Relaxed structures from a DFT study of these cases:
- trimethylaluminium adsorbed on a full inhibitor layer of (dimethylamino)trimethylsilane (bound by SiMe3(NMe2) → SiC5H14N* + ½ H2; 1.9 per nm²) on bare Ru(0001)
- the reaction AlMe3 → AlMe2* + Me* (AlMe3 = trimethylaluminium) at a full inhibitor layer of (dimethylamino)trimethylsilane (bound by SiMe3(NMe2) → SiC5H14N* + ½ H2; 1.9 per nm²) on bare Ru(0001)
- the reaction AlMe3 → C3H8Al* + H* (by C-H scission; AlMe3 = trimethylaluminium) at a full inhibitor layer of (dimethylamino)trimethylsilane (bound by SiMe3(NMe2) → SiC5H14N* + ½ H2; 1.9 per nm²) on bare Ru(0001)
- the reaction [C5H14NSi]* + AlMe3 → Me* + [C5H14NSi]AlMe2* (AlMe3 = trimethylaluminium) at a full inhibitor layer of (dimethylamino)trimethylsilane (bound by SiMe3(NMe2) → SiC5H14N* + ½ H2; 1.9 per nm²) on bare Ru(0001)
- trimethylaluminium adsorbed on a full inhibitor layer of (dimethylamino)trimethylsilane (bound by SiMe3(NMe2) → SiC5H14N* + ½ H2; 1.9 per nm²), less one molecule per cell, on bare Ru(0001)
- the reaction AlMe3 → AlMe2* + Me* (AlMe3 = trimethylaluminium) at a full inhibitor layer of (dimethylamino)trimethylsilane (bound by SiMe3(NMe2) → SiC5H14N* + ½ H2; 1.9 per nm²), less one molecule per cell, on bare Ru(0001)

They can include metastable forms and reference structures, such as a clean host or a free molecule. Learned potentials proposed many of the starting structures, and made any amorphous part.

A slab (C10H28N2Ru100Si2), relaxed in r2SCAN+rVV10 with the first 50 atoms held:
142
Lattice="13.485 0 0 -6.7425 11.6784 0 0 0 25" pbc="T T F"
Ru 0 1.557 6
Ru 2.697 1.557 6
Ru 5.394 1.557 6
Ru 8.091 1.557 6
Ru 10.788 1.557 6
Ru -1.349 3.893 6
Ru 1.348 3.893 6
Ru 4.045 3.893 6
Ru 6.742 3.893 6
Ru 9.439 3.893 6
Ru -2.697 6.229 6
Ru 0 6.229 6
Ru 2.697 6.229 6
Ru 5.394 6.229 6
Ru 8.091 6.229 6
Ru -4.046 8.564 6
Ru -1.349 8.564 6
Ru 1.348 8.564 6
Ru 4.045 8.564 6
Ru 6.742 8.564 6
Ru -5.394 10.9 6
Ru -2.697 10.9 6
Ru 0 10.9 6
Ru 2.697 10.9 6
Ru 5.394 10.9 6
Ru 1.348 0.779 8.126
Ru 4.045 0.779 8.126
Ru 6.742 0.779 8.126
Ru 9.439 0.779 8.126
Ru 12.136 0.779 8.126
Ru 0 3.114 8.126
Ru 2.697 3.114 8.126
Ru 5.394 3.114 8.126
Ru 8.091 3.114 8.126
Ru 10.788 3.114 8.126
Ru -1.349 5.45 8.126
Ru 1.348 5.45 8.126
Ru 4.045 5.45 8.126
Ru 6.742 5.45 8.126
Ru 9.439 5.45 8.126
Ru -2.697 7.786 8.126
Ru 0 7.786 8.126
Ru 2.697 7.786 8.126
Ru 5.394 7.786 8.126
Ru 8.091 7.786 8.126
Ru -4.046 10.121 8.126
Ru -1.349 10.121 8.126
Ru 1.348 10.121 8.126
Ru 4.045 10.121 8.126
Ru 6.742 10.121 8.126
Ru 5.395 1.571 10.244
Ru 8.095 1.561 10.24
Ru 6.741 3.892 10.25
Ru 0.001 6.227 10.249
Ru 5.394 6.23 10.25
Ru 8.092 6.23 10.247
Ru -1.348 8.56 10.225
Ru 4.043 8.566 10.244
Ru -2.696 10.888 10.245
Ru 5.389 10.899 10.25
Ru 0.002 1.566 10.251
Ru 2.69 1.566 10.254
Ru 10.782 1.556 10.255
Ru -1.342 3.892 10.257
Ru 1.345 3.892 10.266
Ru 4.047 3.898 10.259
Ru 9.437 3.897 10.263
Ru -2.7 6.226 10.259
Ru 2.694 6.229 10.257
Ru -4.045 8.564 10.256
Ru 1.344 8.574 10.261
Ru 6.739 8.563 10.258
Ru -5.393 10.915 10.253
Ru 0.009 10.888 10.251
Ru 2.686 10.892 10.26
Ru 1.338 0.747 12.332
Ru 4.06 0.765 12.289
Ru 6.722 0.805 12.3
Ru 9.456 0.796 12.294
Ru 12.101 0.753 12.276
Ru 2.717 3.136 12.319
Ru 8.096 3.125 12.303
Ru 10.752 3.127 12.295
Ru 5.406 3.159 12.295
Ru 6.743 5.445 12.305
Ru -1.365 5.48 12.294
Ru 1.359 5.485 12.293
Ru 4.055 5.465 12.302
Ru 9.436 5.461 12.307
Ru -2.696 7.783 12.302
Ru -0.018 7.765 12.287
Ru 2.707 7.766 12.297
Ru 5.388 7.785 12.307
Ru 8.094 7.781 12.302
Ru -4.071 10.079 12.297
Ru 4.071 10.118 12.293
Ru 6.744 10.093 12.298
Ru -1.353 10.163 12.329
Ru -0.015 3.113 12.391
Ru 1.37 10.098 12.413
C -1.2 11.513 14.023
H 6.31 0.691 14.175
C 1.244 0.366 14.431
H 3.058 3.545 14.416
H 4.618 0.279 14.461
N -0.118 3.06 14.672
H 11.244 3.118 14.65
N 1.313 10.132 14.728
H -6.365 11.431 14.719
H 11.942 1.486 14.8
H -1.014 7.915 14.824
H 3.178 11.113 14.844
H -4.609 11.497 14.78
H 8.527 0.529 14.861
H 0.927 4.896 14.885
H -0.841 5.037 14.866
H 1.334 8.017 14.941
H 2.926 8.789 14.965
C -1.427 2.531 15.106
C -0.001 4.427 15.223
C 2.159 11.245 15.223
Si 1.204 1.98 15.319
C 2.804 2.942 15.312
C 1.886 8.888 15.295
Si -0.423 10.329 15.254
H 3.646 2.263 15.472
C -1.226 8.679 15.578
H -2.312 8.815 15.576
H 2.805 3.67 16.13
H 11.947 2.6 16.197
H -0.026 4.414 16.322
H 2.19 11.259 16.32
H 1.869 8.914 16.394
H -0.93 8.302 16.562
H 6.666 0.557 16.861
C -0.426 11.203 16.918
C 0.817 1.682 17.139
H -0.037 1.015 17.277
H -1.456 11.223 17.287
H 1.684 1.189 17.588
H 0.635 2.596 17.71
H 0.172 10.679 17.67

A slab (AlC13H37N2Ru100Si2), relaxed in r2SCAN+rVV10 with the first 50 atoms held:
155
Lattice="13.485 0 0 -6.7425 11.6784 0 0 0 25" pbc="T T F"
Ru 0 1.557 6
Ru 2.697 1.557 6
Ru 5.394 1.557 6
Ru 8.091 1.557 6
Ru 10.788 1.557 6
Ru -1.349 3.893 6
Ru 1.348 3.893 6
Ru 4.045 3.893 6
Ru 6.742 3.893 6
Ru 9.439 3.893 6
Ru -2.697 6.229 6
Ru 0 6.229 6
Ru 2.697 6.229 6
Ru 5.394 6.229 6
Ru 8.091 6.229 6
Ru -4.046 8.564 6
Ru -1.349 8.564 6
Ru 1.348 8.564 6
Ru 4.045 8.564 6
Ru 6.742 8.564 6
Ru -5.394 10.9 6
Ru -2.697 10.9 6
Ru 0 10.9 6
Ru 2.697 10.9 6
Ru 5.394 10.9 6
Ru 1.348 0.779 8.126
Ru 4.045 0.779 8.126
Ru 6.742 0.779 8.126
Ru 9.439 0.779 8.126
Ru 12.136 0.779 8.126
Ru 0 3.114 8.126
Ru 2.697 3.114 8.126
Ru 5.394 3.114 8.126
Ru 8.091 3.114 8.126
Ru 10.788 3.114 8.126
Ru -1.349 5.45 8.126
Ru 1.348 5.45 8.126
Ru 4.045 5.45 8.126
Ru 6.742 5.45 8.126
Ru 9.439 5.45 8.126
Ru -2.697 7.786 8.126
Ru 0 7.786 8.126
Ru 2.697 7.786 8.126
Ru 5.394 7.786 8.126
Ru 8.091 7.786 8.126
Ru -4.046 10.121 8.126
Ru -1.349 10.121 8.126
Ru 1.348 10.121 8.126
Ru 4.045 10.121 8.126
Ru 6.742 10.121 8.126
Ru 8.09 1.548 10.214
Ru 0.003 1.567 10.249
Ru 5.396 1.562 10.242
Ru 9.449 3.899 10.249
Ru 5.391 6.232 10.218
Ru -4.048 8.562 10.243
Ru -1.347 8.566 10.236
Ru 4.043 8.571 10.239
Ru -2.684 10.892 10.244
Ru 5.389 10.902 10.247
Ru 2.693 1.565 10.258
Ru 10.786 1.559 10.26
Ru -1.339 3.892 10.256
Ru 1.345 3.891 10.257
Ru 4.05 3.906 10.258
Ru 6.739 3.913 10.251
Ru -2.697 6.222 10.257
Ru 0.003 6.223 10.255
Ru 2.693 6.227 10.255
Ru 8.083 6.222 10.269
Ru 1.346 8.576 10.259
Ru 6.741 8.562 10.264
Ru -5.394 10.918 10.258
Ru 0.005 10.882 10.255
Ru 2.693 10.889 10.256
Ru 1.344 0.75 12.328
Ru 4.062 0.789 12.277
Ru 6.746 0.828 12.262
Ru 9.461 0.786 12.284
Ru 12.11 0.76 12.275
Ru 2.731 3.135 12.311
Ru 5.415 3.088 12.294
Ru 8.09 3.069 12.28
Ru 10.77 3.107 12.296
Ru -1.321 5.465 12.278
Ru 1.361 5.475 12.288
Ru 4.034 5.47 12.344
Ru -2.691 7.797 12.276
Ru -0.002 7.764 12.297
Ru 2.672 7.782 12.281
Ru 5.383 7.807 12.346
Ru 8.108 7.817 12.288
Ru -4.064 10.1 12.286
Ru -1.374 10.147 12.34
Ru 4.078 10.126 12.29
Ru 6.744 10.092 12.295
Ru -0.002 3.107 12.398
Ru 6.721 5.45 12.417
Ru 9.479 5.479 12.407
Ru 1.36 10.135 12.398
C 5.286 6.316 13.99
Al 8.246 4.374 14.345
C 1.333 0.356 14.427
H 3.049 3.582 14.42
H 6.207 5.8 14.396
H -2.96 6.433 14.361
H 5.309 7.346 14.429
C -1.615 10.593 14.419
H 4.42 5.785 14.453
H 9.354 0.356 14.596
H 0.101 7.42 14.595
N -0.078 3.023 14.693
H 11.286 3.012 14.669
N 1.393 10.298 14.685
H -6.245 11.388 14.733
H -1.668 11.67 14.656
H 7.616 0.685 14.808
H 12.028 1.409 14.832
C 9.73 5.797 14.771
H -2.544 10.138 14.798
H -4.488 11.528 14.754
H 0.937 4.874 14.915
H -0.826 4.989 14.875
H 2.346 8.413 14.898
H 3.439 9.809 14.875
C 8.429 0.009 15.091
C -1.368 2.459 15.134
C 0.014 4.39 15.244
C 2.468 9.446 15.235
Si 1.267 1.962 15.326
C 2.851 2.95 15.308
H 9.071 6.466 15.336
H 3.708 2.278 15.407
Si -0.232 9.82 15.364
H 10.24 5.12 15.47
C -0.293 7.958 15.473
H -1.33 7.637 15.605
H 6.704 3.285 16.086
C 7.633 3.859 16.143
H 8.59 0.079 16.175
H 12.007 2.531 16.225
H 2.867 3.647 16.153
H -0.025 4.379 16.344
H 0.282 7.608 16.337
H 2.473 9.475 16.334
H 8.379 3.225 16.636
H 7.461 4.72 16.796
C 0.901 1.653 17.148
C -0.276 10.43 17.146
H -0.366 11.516 17.215
H 0.064 0.97 17.298
H 1.785 1.179 17.586
H -1.162 10.001 17.623
H 0.709 2.564 17.72
H 0.589 10.12 17.738

A slab (AlC13H37N2Ru100Si2), relaxed in r2SCAN+rVV10 with the first 50 atoms held:
155
Lattice="13.485 0 0 -6.7425 11.6784 0 0 0 25" pbc="T T F"
Ru 0 1.557 6
Ru 2.697 1.557 6
Ru 5.394 1.557 6
Ru 8.091 1.557 6
Ru 10.788 1.557 6
Ru -1.349 3.893 6
Ru 1.348 3.893 6
Ru 4.045 3.893 6
Ru 6.742 3.893 6
Ru 9.439 3.893 6
Ru -2.697 6.229 6
Ru 0 6.229 6
Ru 2.697 6.229 6
Ru 5.394 6.229 6
Ru 8.091 6.229 6
Ru -4.046 8.564 6
Ru -1.349 8.564 6
Ru 1.348 8.564 6
Ru 4.045 8.564 6
Ru 6.742 8.564 6
Ru -5.394 10.9 6
Ru -2.697 10.9 6
Ru 0 10.9 6
Ru 2.697 10.9 6
Ru 5.394 10.9 6
Ru 1.348 0.779 8.126
Ru 4.045 0.779 8.126
Ru 6.742 0.779 8.126
Ru 9.439 0.779 8.126
Ru 12.136 0.779 8.126
Ru 0 3.114 8.126
Ru 2.697 3.114 8.126
Ru 5.394 3.114 8.126
Ru 8.091 3.114 8.126
Ru 10.788 3.114 8.126
Ru -1.349 5.45 8.126
Ru 1.348 5.45 8.126
Ru 4.045 5.45 8.126
Ru 6.742 5.45 8.126
Ru 9.439 5.45 8.126
Ru -2.697 7.786 8.126
Ru 0 7.786 8.126
Ru 2.697 7.786 8.126
Ru 5.394 7.786 8.126
Ru 8.091 7.786 8.126
Ru -4.046 10.121 8.126
Ru -1.349 10.121 8.126
Ru 1.348 10.121 8.126
Ru 4.045 10.121 8.126
Ru 6.742 10.121 8.126
Ru 5.393 1.569 10.241
Ru 8.097 1.552 10.213
Ru 6.741 3.902 10.238
Ru 5.398 6.23 10.208
Ru -1.348 8.566 10.23
Ru 4.043 8.574 10.245
Ru -2.694 10.89 10.244
Ru 0.008 10.883 10.248
Ru 5.388 10.904 10.245
Ru 0.003 1.565 10.252
Ru 2.689 1.567 10.253
Ru 10.785 1.558 10.261
Ru -1.342 3.892 10.254
Ru 1.344 3.891 10.259
Ru 4.045 3.903 10.264
Ru 9.441 3.899 10.26
Ru -2.698 6.223 10.261
Ru 0.003 6.225 10.256
Ru 2.692 6.226 10.261
Ru 8.088 6.223 10.261
Ru -4.045 8.567 10.25
Ru 1.344 8.575 10.26
Ru 6.74 8.564 10.272
Ru -5.39 10.921 10.257
Ru 2.691 10.888 10.263
Ru 1.342 0.753 12.335
Ru 4.065 0.776 12.29
Ru 6.723 0.807 12.281
Ru 9.46 0.789 12.286
Ru 12.101 0.76 12.277
Ru 2.717 3.129 12.305
Ru 5.402 3.118 12.29
Ru 8.094 3.077 12.29
Ru 10.767 3.107 12.297
Ru -1.319 5.478 12.283
Ru 1.35 5.476 12.294
Ru 4.042 5.452 12.34
Ru -2.678 7.813 12.287
Ru -0.008 7.764 12.285
Ru 2.663 7.791 12.283
Ru 5.395 7.803 12.341
Ru 8.116 7.82 12.291
Ru -4.067 10.082 12.298
Ru 4.071 10.131 12.294
Ru 6.752 10.107 12.297
Ru -1.35 10.168 12.333
Ru -0.006 3.108 12.399
Ru 6.701 5.462 12.398
Ru 9.463 5.483 12.411
Ru 1.377 10.1 12.412
C 5.404 6.243 14.002
C -1.196 11.529 14.024
H 6.308 0.712 14.168
H 4.357 5.804 14.219
H 5.269 7.368 14.223
Al 8.127 4.473 14.328
C 1.243 0.336 14.427
H -2.874 6.358 14.429
H 4.617 0.295 14.452
H 3.069 3.482 14.508
H 11.273 3.099 14.637
N -0.094 3.035 14.703
N 1.321 10.17 14.743
H -6.373 11.403 14.702
H 8.522 0.573 14.848
H 11.955 1.472 14.836
C 9.728 5.799 14.754
H 3.179 11.165 14.841
H -4.615 11.452 14.768
H 0.979 4.853 14.911
H -0.781 5.024 14.893
H 5.942 5.924 14.9
H -0.971 7.951 14.854
H 1.36 8.056 14.961
H 2.944 8.846 14.976
C -1.41 2.521 15.127
C 2.16 11.295 15.221
C 0.045 4.399 15.253
H 9.101 6.518 15.294
C 1.904 8.934 15.311
Si -0.414 10.366 15.267
Si 1.208 1.931 15.35
C 2.815 2.881 15.4
H 10.113 5.06 15.471
H 3.647 2.187 15.551
C -1.206 8.712 15.604
H -2.294 8.839 15.586
H 6.505 3.545 16.089
C 7.49 4.02 16.135
H 11.944 2.613 16.215
H 2.81 3.584 16.241
H 2.192 11.324 16.318
H 0.02 4.388 16.353
H 1.893 8.963 16.411
H 8.173 3.305 16.608
H -0.92 8.343 16.595
H 7.42 4.884 16.804
H 6.673 0.613 16.851
C -0.42 11.26 16.922
C 0.783 1.594 17.156
H -0.084 0.939 17.266
H -1.452 11.286 17.287
H 1.636 1.077 17.607
H 0.607 2.499 17.745
H 0.174 10.746 17.682

A slab (C10H28N2Ru100Si2), relaxed in r2SCAN+rVV10 with the first 50 atoms held:
142
Lattice="13.485 0 0 -6.7425 11.6784 0 0 0 25" pbc="T T F"
Ru 0 1.557 6
Ru 2.697 1.557 6
Ru 5.394 1.557 6
Ru 8.091 1.557 6
Ru 10.788 1.557 6
Ru -1.349 3.893 6
Ru 1.348 3.893 6
Ru 4.045 3.893 6
Ru 6.742 3.893 6
Ru 9.439 3.893 6
Ru -2.697 6.229 6
Ru 0 6.229 6
Ru 2.697 6.229 6
Ru 5.394 6.229 6
Ru 8.091 6.229 6
Ru -4.046 8.564 6
Ru -1.349 8.564 6
Ru 1.348 8.564 6
Ru 4.045 8.564 6
Ru 6.742 8.564 6
Ru -5.394 10.9 6
Ru -2.697 10.9 6
Ru 0 10.9 6
Ru 2.697 10.9 6
Ru 5.394 10.9 6
Ru 1.348 0.779 8.126
Ru 4.045 0.779 8.126
Ru 6.742 0.779 8.126
Ru 9.439 0.779 8.126
Ru 12.136 0.779 8.126
Ru 0 3.114 8.126
Ru 2.697 3.114 8.126
Ru 5.394 3.114 8.126
Ru 8.091 3.114 8.126
Ru 10.788 3.114 8.126
Ru -1.349 5.45 8.126
Ru 1.348 5.45 8.126
Ru 4.045 5.45 8.126
Ru 6.742 5.45 8.126
Ru 9.439 5.45 8.126
Ru -2.697 7.786 8.126
Ru 0 7.786 8.126
Ru 2.697 7.786 8.126
Ru 5.394 7.786 8.126
Ru 8.091 7.786 8.126
Ru -4.046 10.121 8.126
Ru -1.349 10.121 8.126
Ru 1.348 10.121 8.126
Ru 4.045 10.121 8.126
Ru 6.742 10.121 8.126
Ru 5.395 1.57 10.245
Ru 8.095 1.561 10.242
Ru 0.001 6.226 10.249
Ru 5.394 6.23 10.25
Ru 8.091 6.231 10.247
Ru -1.348 8.56 10.225
Ru 4.043 8.566 10.244
Ru -2.696 10.888 10.245
Ru 5.389 10.899 10.25
Ru 0.002 1.566 10.251
Ru 2.69 1.567 10.254
Ru 10.782 1.556 10.255
Ru -1.342 3.893 10.257
Ru 1.345 3.892 10.266
Ru 4.047 3.897 10.26
Ru 6.74 3.892 10.25
Ru 9.437 3.897 10.262
Ru -2.699 6.227 10.259
Ru 2.694 6.229 10.257
Ru -4.046 8.563 10.257
Ru 1.343 8.573 10.261
Ru 6.74 8.562 10.26
Ru -5.392 10.914 10.253
Ru 0.009 10.888 10.251
Ru 2.685 10.892 10.26
Ru 1.338 0.748 12.332
Ru 4.06 0.765 12.289
Ru 6.722 0.804 12.301
Ru 9.455 0.795 12.294
Ru 12.1 0.754 12.275
Ru 2.716 3.136 12.321
Ru 8.095 3.125 12.303
Ru 10.752 3.127 12.295
Ru 5.406 3.16 12.295
Ru 6.743 5.445 12.305
Ru -1.366 5.48 12.294
Ru 1.359 5.485 12.293
Ru 4.054 5.464 12.303
Ru 9.435 5.461 12.307
Ru -2.696 7.782 12.302
Ru -0.018 7.764 12.287
Ru 2.708 7.765 12.297
Ru 5.388 7.785 12.308
Ru 8.094 7.781 12.303
Ru -4.071 10.079 12.297
Ru 4.071 10.118 12.293
Ru 6.744 10.093 12.298
Ru -1.353 10.163 12.329
Ru -0.016 3.114 12.391
Ru 1.37 10.098 12.413
C -1.199 11.511 14.024
H 6.311 0.69 14.176
C 1.234 0.366 14.43
H 3.052 3.543 14.409
H 4.618 0.276 14.461
N -0.122 3.063 14.671
H 11.241 3.126 14.651
N 1.313 10.126 14.728
H -6.378 11.434 14.717
H 11.934 1.491 14.801
H -1.025 7.915 14.823
H 3.181 11.1 14.842
H -4.621 11.494 14.78
H 8.534 0.521 14.865
H 0.927 4.897 14.882
H -0.84 5.041 14.864
H 1.326 8.01 14.937
H 2.92 8.775 14.963
C -1.431 2.537 15.107
C -0.002 4.43 15.221
C 2.163 11.235 15.224
Si 1.198 1.98 15.317
C 2.8 2.94 15.306
C 1.881 8.879 15.292
Si -0.422 10.327 15.255
H 3.641 2.26 15.464
C -1.23 8.679 15.579
H -2.315 8.819 15.583
H 2.804 3.67 16.123
H 11.943 2.608 16.197
H -0.026 4.418 16.32
H 2.197 11.247 16.321
H 1.864 8.902 16.392
H -0.931 8.299 16.562
H 6.675 0.552 16.864
C -0.42 11.199 16.92
C 0.814 1.686 17.138
H -0.04 1.022 17.28
H -1.449 11.22 17.292
H 1.682 1.193 17.586
H 0.637 2.603 17.707
H 0.179 10.672 17.669
